Relaxed crystal structures

Al2SeS (R3m), relaxed in r2SCAN:
{"group": "R3m", "cell": {"a": 3.667, "c": 25.102}, "sites": [["Al", "3a", 0, 0, 0], ["Al", "3a", 0, 0, 0.103], ["S", "3a", 0, 0, 0.6269], ["Se", "3a", 0, 0, 0.8168]]}

SeS (P3221), relaxed in r2SCAN:
{"group": "P3_221", "cell": {"a": 4.579, "c": 9.376}, "sites": [["Se", "3a", 0.2135, 0, "2/3"], ["S", "3b", 0.1851, 0, "1/6"]]}

Se4S (P3221), relaxed in r2SCAN:
{"group": "P3_221", "cell": {"a": 4.534, "c": 24.336}, "sites": [["S", "3a", 0.1843, 0, "2/3"], ["Se", "6c", -0.0005, 0.2202, 0.7305], ["Se", "6c", 0.783, 0.7926, 0.7994]]}

Se8S (P3121), relaxed in r2SCAN:
{"group": "P3_121", "cell": {"a": 13.625, "c": 4.895}, "sites": [["S", "3a", 0.0588, 0, "1/3"], ["Se", "3a", 0.4023, 0, "1/3"], ["Se", "3a", 0.7396, 0, "1/3"], ["Se", "6c", 0.0721, 0.3291, 0.334], ["Se", "6c", 0.4054, 0.3331, 0.3325], ["Se", "6c", 0.7389, 0.3325, 0.3281]]}

Se4S (C2), relaxed in r2SCAN:
{"group": "C2", "cell": {"a": 7.878, "b": 4.521, "c": 24.333, "beta": 90.27}, "sites": [["S", "2a", 0, 0.182, 0], ["S", "4c", -0.0974, -0.0937, 0.0595], ["Se", "4c", 0.1036, -0.1199, 0.1245], ["Se", "4c", -0.0018, 0.2026, 0.1931], ["Se", "4c", -0.1096, -0.1225, 0.2611], ["Se", "4c", 0.1063, -0.1227, 0.3294], ["Se", "4c", -0.0008, 0.2015, 0.3976], ["Se", "4c", -0.108, -0.1227, 0.4659]]}

SeS (R-3), relaxed in r2SCAN:
{"group": "R-3", "cell": {"a": 15.63, "c": 4.945}, "sites": [["Se", "18f", 0.4046, 0.0403, 0.9079], ["S", "18f", 0.1371, 0.0543, 0.0896]]}

Se6S (C2), relaxed in r2SCAN:
{"group": "C2", "cell": {"a": 7.855, "b": 4.517, "c": 34.313, "beta": 90.18}, "sites": [["S", "2a", 0, 0.182, 0], ["S", "4c", -0.0977, -0.094, 0.0422], ["Se", "4c", 0.1036, -0.1201, 0.0883], ["Se", "4c", -0.0022, 0.2029, 0.137], ["Se", "4c", -0.1104, -0.1227, 0.1853], ["Se", "4c", 0.1059, -0.1229, 0.2337], ["Se", "4c", -0.0017, 0.2018, 0.2821], ["Se", "4c", -0.1093, -0.1229, 0.3305], ["Se", "4c", 0.107, -0.123, 0.379], ["Se", "4c", -0.0006, 0.2017, 0.4274], ["Se", "4c", -0.1082, -0.123, 0.4758]]}

Se6S (C2), relaxed in r2SCAN:
{"group": "C2", "cell": {"a": 7.846, "b": 4.521, "c": 68.628, "beta": 89.91}, "sites": [["S", "4c", -0.093, 0.093, 0.0107], ["S", "4c", -0.0005, -0.1861, 0.0322], ["S", "4c", 0.0976, 0.09, 0.0533], ["Se", "4c", -0.1038, 0.1167, 0.0763], ["Se", "4c", 0.0023, -0.2061, 0.1006], ["Se", "4c", 0.1109, 0.1193, 0.1248], ["Se", "4c", -0.1054, 0.1195, 0.149], ["Se", "4c", 0.0025, -0.205, 0.1732], ["Se", "4c", 0.1104, 0.1195, 0.1974], ["Se", "4c", -0.1059, 0.1195, 0.2216], ["Se", "4c", 0.0019, -0.205, 0.2458], ["Se", "4c", 0.1098, 0.1196, 0.27], ["Se", "4c", -0.1065, 0.1196, 0.2942], ["Se", "4c", 0.0014, -0.205, 0.3184], ["Se", "4c", 0.1092, 0.1196, 0.3426], ["Se", "4c", -0.1071, 0.1196, 0.3669], ["Se", "4c", 0.0008, -0.205, 0.3911], ["Se", "4c", 0.1087, 0.1196, 0.4153], ["Se", "4c", -0.1076, 0.1196, 0.4395], ["Se", "4c", 0.0003, -0.2049, 0.4637], ["Se", "4c", 0.1081, 0.1196, 0.4879]]}
